Relaxed structures from a DFT study of these cases:
- trihydrido(trimethylamine)aluminium adsorbed on bare Cu(111)
- the reaction AlH3(NMe3) → AlH2(NMe3)* + H* (AlH3(NMe3) = trihydrido(trimethylamine)aluminium) on bare Cu(111)
- the reaction AlH3(NMe3) → AlH3* + NMe3* (AlH3(NMe3) = trihydrido(trimethylamine)aluminium) on bare Cu(111)

They can include metastable forms and reference structures, such as a clean host or a free molecule. Learned potentials proposed many of the starting structures, and made any amorphous part.

A slab (AlC3Cu64H12N), relaxed in r2SCAN+rVV10 with the first 32 atoms held:
81
Lattice="10.07 0 0 -5.035 8.7209 0 0 0 25" pbc="T T F"
Cu 0 1.454 6
Cu 2.518 1.454 6
Cu 5.035 1.454 6
Cu 7.552 1.454 6
Cu -1.259 3.634 6
Cu 1.259 3.634 6
Cu 3.776 3.634 6
Cu 6.294 3.634 6
Cu -2.518 5.814 6
Cu 0 5.814 6
Cu 2.518 5.814 6
Cu 5.035 5.814 6
Cu -3.776 7.994 6
Cu -1.259 7.994 6
Cu 1.259 7.994 6
Cu 3.776 7.994 6
Cu 1.259 0.727 8.056
Cu 3.776 0.727 8.056
Cu 6.294 0.727 8.056
Cu 8.811 0.727 8.056
Cu 0 2.907 8.056
Cu 2.518 2.907 8.056
Cu 5.035 2.907 8.056
Cu 7.552 2.907 8.056
Cu -1.259 5.087 8.056
Cu 1.259 5.087 8.056
Cu 3.776 5.087 8.056
Cu 6.294 5.087 8.056
Cu -2.518 7.267 8.056
Cu 0 7.267 8.056
Cu 2.518 7.267 8.056
Cu 5.035 7.267 8.056
Cu 2.507 0.006 10.09
Cu 5.027 0.002 10.092
Cu 7.547 0.001 10.103
Cu 10.065 0.003 10.094
Cu -1.262 2.184 10.103
Cu 1.251 2.191 10.112
Cu 3.766 2.184 10.093
Cu 6.284 2.186 10.099
Cu 0.004 4.354 10.113
Cu 5.027 4.367 10.092
Cu 7.546 4.366 10.092
Cu -1.27 6.547 10.084
Cu 1.267 6.541 10.113
Cu 3.763 6.541 10.112
Cu 6.283 6.546 10.091
Cu 2.495 4.373 10.153
Cu -0.024 1.44 12.135
Cu 2.526 1.434 12.126
Cu 5.03 1.456 12.135
Cu 7.536 1.463 12.142
Cu -1.297 3.635 12.125
Cu 3.797 3.622 12.123
Cu 6.29 3.637 12.135
Cu -2.529 5.82 12.127
Cu -0.037 5.835 12.091
Cu 5.056 5.816 12.126
Cu -3.781 7.997 12.13
Cu -1.27 8.001 12.127
Cu 1.239 8.026 12.125
Cu 3.776 8.022 12.135
Cu 1.223 3.607 12.221
Cu 2.522 5.859 12.22
H 1.021 3.359 13.792
H 2.631 6.16 13.791
Al 2.314 4.479 14.25
H -0.703 5.18 14.748
H 0.174 6.721 14.743
H 3.439 3.833 15.178
C -0.097 5.857 15.353
N 1.128 5.162 15.799
H 0.136 3.319 16.021
H 2.203 6.958 16.008
H -0.678 6.19 16.219
C 0.75 3.99 16.619
C 1.945 6.089 16.611
H 1.653 3.468 16.933
H 2.858 5.582 16.922
H 0.185 4.317 17.498
H 1.38 6.41 17.492

A slab (AlC3Cu64H12N), relaxed in r2SCAN+rVV10 with the first 32 atoms held:
81
Lattice="10.07 0 0 -5.035 8.7209 0 0 0 25" pbc="T T F"
Cu 0 1.454 6
Cu 2.518 1.454 6
Cu 5.035 1.454 6
Cu 7.552 1.454 6
Cu -1.259 3.634 6
Cu 1.259 3.634 6
Cu 3.776 3.634 6
Cu 6.294 3.634 6
Cu -2.518 5.814 6
Cu 0 5.814 6
Cu 2.518 5.814 6
Cu 5.035 5.814 6
Cu -3.776 7.994 6
Cu -1.259 7.994 6
Cu 1.259 7.994 6
Cu 3.776 7.994 6
Cu 1.259 0.727 8.056
Cu 3.776 0.727 8.056
Cu 6.294 0.727 8.056
Cu 8.811 0.727 8.056
Cu 0 2.907 8.056
Cu 2.518 2.907 8.056
Cu 5.035 2.907 8.056
Cu 7.552 2.907 8.056
Cu -1.259 5.087 8.056
Cu 1.259 5.087 8.056
Cu 3.776 5.087 8.056
Cu 6.294 5.087 8.056
Cu -2.518 7.267 8.056
Cu 0 7.267 8.056
Cu 2.518 7.267 8.056
Cu 5.035 7.267 8.056
Cu 5.022 0 10.104
Cu 7.545 0.01 10.086
Cu 10.067 0.001 10.105
Cu 1.257 2.182 10.105
Cu 3.763 2.182 10.104
Cu 6.289 2.186 10.087
Cu 8.801 2.186 10.088
Cu -0.013 4.362 10.087
Cu 2.51 4.361 10.104
Cu 5.033 4.362 10.086
Cu 7.545 4.362 10.087
Cu 1.248 6.547 10.104
Cu 3.772 6.547 10.104
Cu -1.265 6.551 10.104
Cu 6.286 6.551 10.104
Cu 2.51 0.004 10.195
Cu -0.044 1.479 12.111
Cu 5.059 1.476 12.11
Cu 7.543 1.463 12.136
Cu -1.272 3.637 12.136
Cu 6.288 3.637 12.134
Cu 1.233 3.672 12.129
Cu 3.782 3.672 12.127
Cu -2.526 5.782 12.11
Cu 0.012 5.789 12.13
Cu 2.507 5.82 12.148
Cu 5.005 5.79 12.127
Cu 1.285 7.996 12.13
Cu 3.729 7.998 12.129
Cu 2.507 1.56 12.186
Cu -1.18 7.947 12.189
Cu -3.875 7.951 12.186
H 2.516 1.718 13.84
H -4.011 7.871 13.841
H -1.051 7.868 13.85
Al 2.506 0.006 13.991
N 2.483 0.021 15.995
H 0.389 0.246 16.058
H 4.579 0.17 16.124
H 3.722 1.722 16.088
H 1.303 1.765 16.064
H -1.701 6.82 16.117
H -3.474 6.852 16.099
C 1.274 0.746 16.45
C 3.701 0.706 16.483
C -2.582 7.346 16.485
H 1.24 0.763 17.544
H 3.701 0.732 17.577
H -2.593 7.335 17.579

A slab (AlC3Cu64H12N), relaxed in r2SCAN+rVV10 with the first 32 atoms held:
81
Lattice="10.07 0 0 -5.035 8.7209 0 0 0 25" pbc="T T F"
Cu 0 1.454 6
Cu 2.518 1.454 6
Cu 5.035 1.454 6
Cu 7.552 1.454 6
Cu -1.259 3.634 6
Cu 1.259 3.634 6
Cu 3.776 3.634 6
Cu 6.294 3.634 6
Cu -2.518 5.814 6
Cu 0 5.814 6
Cu 2.518 5.814 6
Cu 5.035 5.814 6
Cu -3.776 7.994 6
Cu -1.259 7.994 6
Cu 1.259 7.994 6
Cu 3.776 7.994 6
Cu 1.259 0.727 8.056
Cu 3.776 0.727 8.056
Cu 6.294 0.727 8.056
Cu 8.811 0.727 8.056
Cu 0 2.907 8.056
Cu 2.518 2.907 8.056
Cu 5.035 2.907 8.056
Cu 7.552 2.907 8.056
Cu -1.259 5.087 8.056
Cu 1.259 5.087 8.056
Cu 3.776 5.087 8.056
Cu 6.294 5.087 8.056
Cu -2.518 7.267 8.056
Cu 0 7.267 8.056
Cu 2.518 7.267 8.056
Cu 5.035 7.267 8.056
Cu 2.503 0.001 10.115
Cu 5.027 0.008 10.091
Cu 1.252 2.181 10.101
Cu 3.772 2.183 10.093
Cu 6.286 2.193 10.099
Cu 8.804 2.18 10.091
Cu -0.009 4.365 10.099
Cu 2.516 4.369 10.107
Cu 5.028 4.377 10.111
Cu 7.543 4.356 10.085
Cu -1.277 6.544 10.099
Cu 1.26 6.544 10.099
Cu 3.779 6.536 10.076
Cu 6.274 6.566 10.128
Cu 2.514 8.719 10.099
Cu 5.037 8.712 10.139
Cu -0.025 1.479 12.13
Cu 2.521 1.496 12.132
Cu 5.032 1.463 12.135
Cu 7.541 1.461 12.128
Cu -1.268 3.63 12.129
Cu 1.243 3.645 12.138
Cu 3.769 3.623 12.135
Cu -2.533 5.783 12.117
Cu -0.016 5.813 12.126
Cu -1.237 7.995 12.126
Cu 1.232 8.009 12.129
Cu 3.738 7.991 12.143
Cu 6.283 3.635 12.162
Cu 2.487 5.809 12.156
Cu 5.036 5.804 12.232
Cu -3.744 8.067 12.252
H 3.74 6.491 13.067
H -3.534 8.326 13.864
Al -3.725 6.606 14.202
H 3.301 7.659 14.727
H 3.691 5.342 15.191
H -2.589 6.005 15.15
H 9.493 0.167 15.263
C 3.97 7.952 15.533
N 4.995 6.904 15.748
C 4.328 5.611 16.033
H 5.087 4.839 16.169
H 3.388 8.088 16.451
H -3.747 8.234 16.703
H 3.725 5.695 16.943
C 5.804 7.301 16.925
H -3.53 6.531 17.138
H 5.146 7.447 17.788

A slab (AlC3Cu64H12N), relaxed in r2SCAN+rVV10 with the first 32 atoms held:
81
Lattice="10.07 0 0 -5.035 8.7209 0 0 0 25" pbc="T T F"
Cu 0 1.454 6
Cu 2.518 1.454 6
Cu 5.035 1.454 6
Cu 7.552 1.454 6
Cu -1.259 3.634 6
Cu 1.259 3.634 6
Cu 3.776 3.634 6
Cu 6.294 3.634 6
Cu -2.518 5.814 6
Cu 0 5.814 6
Cu 2.518 5.814 6
Cu 5.035 5.814 6
Cu -3.776 7.994 6
Cu -1.259 7.994 6
Cu 1.259 7.994 6
Cu 3.776 7.994 6
Cu 1.259 0.727 8.056
Cu 3.776 0.727 8.056
Cu 6.294 0.727 8.056
Cu 8.811 0.727 8.056
Cu 0 2.907 8.056
Cu 2.518 2.907 8.056
Cu 5.035 2.907 8.056
Cu 7.552 2.907 8.056
Cu -1.259 5.087 8.056
Cu 1.259 5.087 8.056
Cu 3.776 5.087 8.056
Cu 6.294 5.087 8.056
Cu -2.518 7.267 8.056
Cu 0 7.267 8.056
Cu 2.518 7.267 8.056
Cu 5.035 7.267 8.056
Cu 2.507 0.001 10.097
Cu 5.03 0.001 10.096
Cu 7.548 0.002 10.084
Cu 10.059 0.002 10.084
Cu 1.247 2.184 10.096
Cu 3.768 2.185 10.099
Cu 6.29 2.184 10.096
Cu 8.804 2.185 10.1
Cu -2.515 4.37 10.139
Cu -0.017 4.371 10.14
Cu 2.508 4.368 10.096
Cu 5.029 4.369 10.097
Cu -1.266 6.533 10.139
Cu 1.251 6.544 10.101
Cu 3.769 6.549 10.084
Cu 6.285 6.545 10.099
Cu 0.009 1.43 12.126
Cu 7.526 1.431 12.123
Cu 2.513 1.461 12.146
Cu 5.02 1.462 12.144
Cu 1.29 3.616 12.118
Cu 3.767 3.634 12.146
Cu 6.244 3.617 12.118
Cu 2.542 5.818 12.126
Cu 4.991 5.819 12.127
Cu -3.803 8.029 12.127
Cu -1.269 8.046 12.118
Cu 1.265 8.029 12.123
Cu 3.767 7.999 12.129
Cu -1.267 3.545 12.184
Cu -2.61 5.867 12.178
Cu 0.071 5.867 12.187
H -1.263 3.387 13.846
H -2.76 5.958 13.829
H 0.204 5.941 13.853
Al -1.28 5.096 13.997
H 6.65 4.878 16.037
N -1.326 5.105 15.999
H -0.086 3.407 16.131
H 7.566 3.361 16.078
H -2.25 6.996 16.067
H -0.478 7.03 16.103
H 0.769 4.96 16.155
C 7.531 4.385 16.449
C -0.113 4.428 16.511
C -1.362 6.508 16.469
H 7.482 4.385 17.542
H -0.126 4.417 17.605
H -1.385 6.535 17.563

A slab (AlC3Cu64H12N), relaxed in r2SCAN+rVV10 with the first 32 atoms held:
81
Lattice="10.07 0 0 -5.035 8.7209 0 0 0 25" pbc="T T F"
Cu 0 1.454 6
Cu 2.518 1.454 6
Cu 5.035 1.454 6
Cu 7.552 1.454 6
Cu -1.259 3.634 6
Cu 1.259 3.634 6
Cu 3.776 3.634 6
Cu 6.294 3.634 6
Cu -2.518 5.814 6
Cu 0 5.814 6
Cu 2.518 5.814 6
Cu 5.035 5.814 6
Cu -3.776 7.994 6
Cu -1.259 7.994 6
Cu 1.259 7.994 6
Cu 3.776 7.994 6
Cu 1.259 0.727 8.056
Cu 3.776 0.727 8.056
Cu 6.294 0.727 8.056
Cu 8.811 0.727 8.056
Cu 0 2.907 8.056
Cu 2.518 2.907 8.056
Cu 5.035 2.907 8.056
Cu 7.552 2.907 8.056
Cu -1.259 5.087 8.056
Cu 1.259 5.087 8.056
Cu 3.776 5.087 8.056
Cu 6.294 5.087 8.056
Cu -2.518 7.267 8.056
Cu 0 7.267 8.056
Cu 2.518 7.267 8.056
Cu 5.035 7.267 8.056
Cu 5.03 0.002 10.094
Cu 7.543 0.003 10.09
Cu 1.251 2.184 10.096
Cu 3.774 2.185 10.106
Cu 6.287 2.191 10.11
Cu 8.801 2.182 10.09
Cu -0.007 4.37 10.088
Cu 2.513 4.367 10.093
Cu 5.039 4.355 10.117
Cu 7.53 4.373 10.142
Cu -3.772 6.539 10.118
Cu -1.276 6.54 10.114
Cu 1.252 6.548 10.089
Cu 3.766 6.545 10.089
Cu -2.524 8.719 10.106
Cu 5.026 8.719 10.093
Cu 5.014 1.439 12.136
Cu 7.559 1.435 12.123
Cu -0.006 1.456 12.132
Cu 2.501 1.463 12.141
Cu -1.237 3.622 12.093
Cu 1.253 3.637 12.13
Cu 3.735 3.637 12.131
Cu 0.017 5.818 12.118
Cu 2.504 5.82 12.131
Cu 4.999 5.831 12.121
Cu -3.8 8.029 12.131
Cu -1.258 8.021 12.135
Cu 1.256 7.995 12.131
Cu 3.764 7.999 12.131
Cu 6.267 3.6 12.214
Cu -2.506 5.856 12.225
H 6.196 3.272 13.777
H -2.314 6.1 13.801
Al 6.48 4.96 14.252
H -1.259 2.898 14.682
H -0.532 4.509 14.823
H 5.338 5.566 15.185
C -1.093 3.74 15.357
N -2.392 4.288 15.797
H 6.804 2.376 15.879
H -1.616 6.213 16.147
H -0.514 3.4 16.223
C 6.931 3.241 16.528
C -2.153 5.439 16.695
H 5.952 3.628 16.807
H -3.109 5.835 17.031
H 7.483 2.946 17.426
H -1.557 5.122 17.557

A slab (AlC3Cu64H12N), relaxed in r2SCAN+rVV10 with the first 32 atoms held:
81
Lattice="10.07 0 0 -5.035 8.7209 0 0 0 25" pbc="T T F"
Cu 0 1.454 6
Cu 2.518 1.454 6
Cu 5.035 1.454 6
Cu 7.552 1.454 6
Cu -1.259 3.634 6
Cu 1.259 3.634 6
Cu 3.776 3.634 6
Cu 6.294 3.634 6
Cu -2.518 5.814 6
Cu 0 5.814 6
Cu 2.518 5.814 6
Cu 5.035 5.814 6
Cu -3.776 7.994 6
Cu -1.259 7.994 6
Cu 1.259 7.994 6
Cu 3.776 7.994 6
Cu 1.259 0.727 8.056
Cu 3.776 0.727 8.056
Cu 6.294 0.727 8.056
Cu 8.811 0.727 8.056
Cu 0 2.907 8.056
Cu 2.518 2.907 8.056
Cu 5.035 2.907 8.056
Cu 7.552 2.907 8.056
Cu -1.259 5.087 8.056
Cu 1.259 5.087 8.056
Cu 3.776 5.087 8.056
Cu 6.294 5.087 8.056
Cu -2.518 7.267 8.056
Cu 0 7.267 8.056
Cu 2.518 7.267 8.056
Cu 5.035 7.267 8.056
Cu 2.511 0.012 10.072
Cu 5.022 0.003 10.086
Cu 7.546 0.006 10.09
Cu 10.065 0.006 10.09
Cu 1.261 2.189 10.125
Cu 3.764 2.189 10.124
Cu 6.288 2.184 10.098
Cu 8.8 2.184 10.094
Cu -2.524 4.38 10.125
Cu 0.003 4.362 10.114
Cu 2.512 4.364 10.074
Cu 5.018 4.361 10.118
Cu -3.769 6.538 10.122
Cu -1.284 6.54 10.113
Cu 1.259 6.54 10.1
Cu 3.764 6.539 10.105
Cu -0.014 1.465 12.133
Cu 5.032 1.459 12.142
Cu 7.544 1.452 12.136
Cu -1.251 3.615 12.126
Cu 6.27 3.613 12.133
Cu -0.012 5.835 12.103
Cu 5.028 5.832 12.127
Cu -3.787 8.035 12.115
Cu -1.265 8.031 12.137
Cu 1.253 8.006 12.111
Cu 3.764 8.002 12.123
Cu 2.514 1.437 12.17
Cu 1.26 3.64 12.19
Cu 3.759 3.638 12.197
Cu 2.513 5.814 12.173
Cu -2.528 5.775 12.277
H 2.506 4.376 13.143
H -2.618 5.578 13.911
Al -2.438 7.312 14.175
H 0.712 6.78 14.464
H -0.152 5.342 15.039
H 5.01 0.243 15.063
H -3.564 7.878 15.159
C 0.178 6.345 15.312
N -0.994 7.184 15.641
C -0.541 8.563 15.937
H 3.627 0.465 16.158
H 0.853 6.292 16.173
H -2.004 5.609 16.608
C -1.653 6.615 16.839
H 0.138 8.557 16.796
H -2.504 7.235 17.111
H -0.938 6.571 17.666

A slab (AlC3Cu64H12N), relaxed in r2SCAN+rVV10 with the first 32 atoms held:
81
Lattice="10.07 0 0 -5.035 8.7209 0 0 0 25" pbc="T T F"
Cu 0 1.454 6
Cu 2.518 1.454 6
Cu 5.035 1.454 6
Cu 7.552 1.454 6
Cu -1.259 3.634 6
Cu 1.259 3.634 6
Cu 3.776 3.634 6
Cu 6.294 3.634 6
Cu -2.518 5.814 6
Cu 0 5.814 6
Cu 2.518 5.814 6
Cu 5.035 5.814 6
Cu -3.776 7.994 6
Cu -1.259 7.994 6
Cu 1.259 7.994 6
Cu 3.776 7.994 6
Cu 1.259 0.727 8.056
Cu 3.776 0.727 8.056
Cu 6.294 0.727 8.056
Cu 8.811 0.727 8.056
Cu 0 2.907 8.056
Cu 2.518 2.907 8.056
Cu 5.035 2.907 8.056
Cu 7.552 2.907 8.056
Cu -1.259 5.087 8.056
Cu 1.259 5.087 8.056
Cu 3.776 5.087 8.056
Cu 6.294 5.087 8.056
Cu -2.518 7.267 8.056
Cu 0 7.267 8.056
Cu 2.518 7.267 8.056
Cu 5.035 7.267 8.056
Cu 2.52 0.001 10.101
Cu 5.027 0.023 10.108
Cu 7.546 0.021 10.097
Cu 10.058 0.004 10.1
Cu 1.253 2.186 10.086
Cu 3.781 2.177 10.106
Cu 6.286 2.167 10.136
Cu 8.795 2.179 10.11
Cu -0.007 4.366 10.09
Cu 2.509 4.363 10.084
Cu 5.027 4.384 10.13
Cu 7.548 4.361 10.089
Cu 1.252 6.54 10.065
Cu 3.782 6.536 10.131
Cu 6.266 6.532 10.135
Cu -1.257 6.552 10.089
Cu 0.022 1.461 12.123
Cu 2.479 1.457 12.128
Cu 1.245 3.641 12.125
Cu 3.742 3.644 12.097
Cu -1.25 3.658 12.124
Cu 6.298 3.661 12.093
Cu -2.502 5.825 12.108
Cu -0.007 5.813 12.136
Cu 2.488 5.809 12.105
Cu 1.251 7.944 12.088
Cu -3.773 8.01 12.114
Cu -1.266 7.981 12.145
Cu 3.761 7.998 12.113
Cu 4.961 1.475 12.227
Cu 7.608 1.473 12.221
Cu 5.024 5.825 12.362
H 4.921 1.686 13.843
H 7.653 1.697 13.827
Al 6.287 0.588 14.081
N 5.012 5.837 14.56
H 6.055 4.011 14.713
H 3.647 4.238 14.711
H -2.989 5.461 14.707
H 2.911 5.853 14.724
H -4.001 7.654 14.709
H 4.301 7.814 14.718
C 6.14 5.04 15.07
C 3.759 5.261 15.075
C 5.14 7.21 15.073
H 6.329 0.098 15.588
H 6.144 5.04 16.169
H 3.764 5.257 16.175
H 5.143 7.21 16.172
